Hf5SnSb2 (I4/mcm)

The starting structure is a guess, made by putting other elements into another crystal's structure, and relaxing or resizing it with learned potentials.

We optimised the atoms and lattice with plane-wave r2SCAN in our DFT code, keeping the symmetry. We then ran the hybrid HSE06 (our DFT code) on the result. For comparison we relaxed it with PBEsol (our DFT code) and the machine-learned potential SevenNet-l3i5.

Computing times, on virtual CPUs of a shared AMD EPYC server
Method | k-points | One run
r2SCAN (our DFT code) | 6×6×6 | 2.1 min on 2 CPUs
r2SCAN (VASP) | 6×6×6 | not given
PBEsol (our DFT code) | 6×6×6 | 65 s on 4 CPUs
MGGAC (VASP) | 6×6×6 | not given
r2SCAN+SOC (our DFT code) | 6×6×6 | 1.9 min on 8 CPUs
HSE06 (our DFT code) | 6×6×6 | 94 s on 16 CPUs
SevenNet-l3i5 | n/a | under 1 s on 1 CPU
One run is the wall time to compute the 16-atom cell from scratch, at fixed geometry with those k-points, plus any analysis of its bands, orbitals and charges, which differs between methods.

HSE06 tends to make a metal's bands too wide and its moments too large, so a GGA is often nearer to measurement. The density of states is a broadened average over interpolated bands, and can be 20% or more from the value at the Fermi level itself.

Tetragonal, I4/mcm (No. 140), with a = 11.022 Å, c = 5.667 Å
Sn 4a (0, 0, 1/4)
Sb 8h (0.3346, 0.1654, 0)
Hf 4b (0, 1/2, 1/4), 16k (0.0753, 0.2243, 0)

Property | r2SCAN | HSE06 | PBEsol | SevenNet-l3i5
Formation energy (eV/atom) | −0.509 | n/a | −0.515 | −0.457
Volume per atom (Å³) | 21.51 | n/a | 21.00 | 21.80
Bulk modulus (GPa) | n/a | n/a | 128 | 121
Density of states within 0.4 eV of E_F (states/eV per atom) | 0.65 | 0.55 | 0.71 | n/a
Shear modulus (GPa) | n/a | n/a | 54 | 34
Debye temperature from elasticity (K) | n/a | n/a | 252 | 203
Highest phonon at Γ (cm⁻¹) | n/a | n/a | 253 | 210

It has no band gap in r2SCAN, and the states at the Fermi level are mainly Hf d. It has none in HSE06 either.

At 0 K, PBEsol finds no imaginary vibration at the zone centre.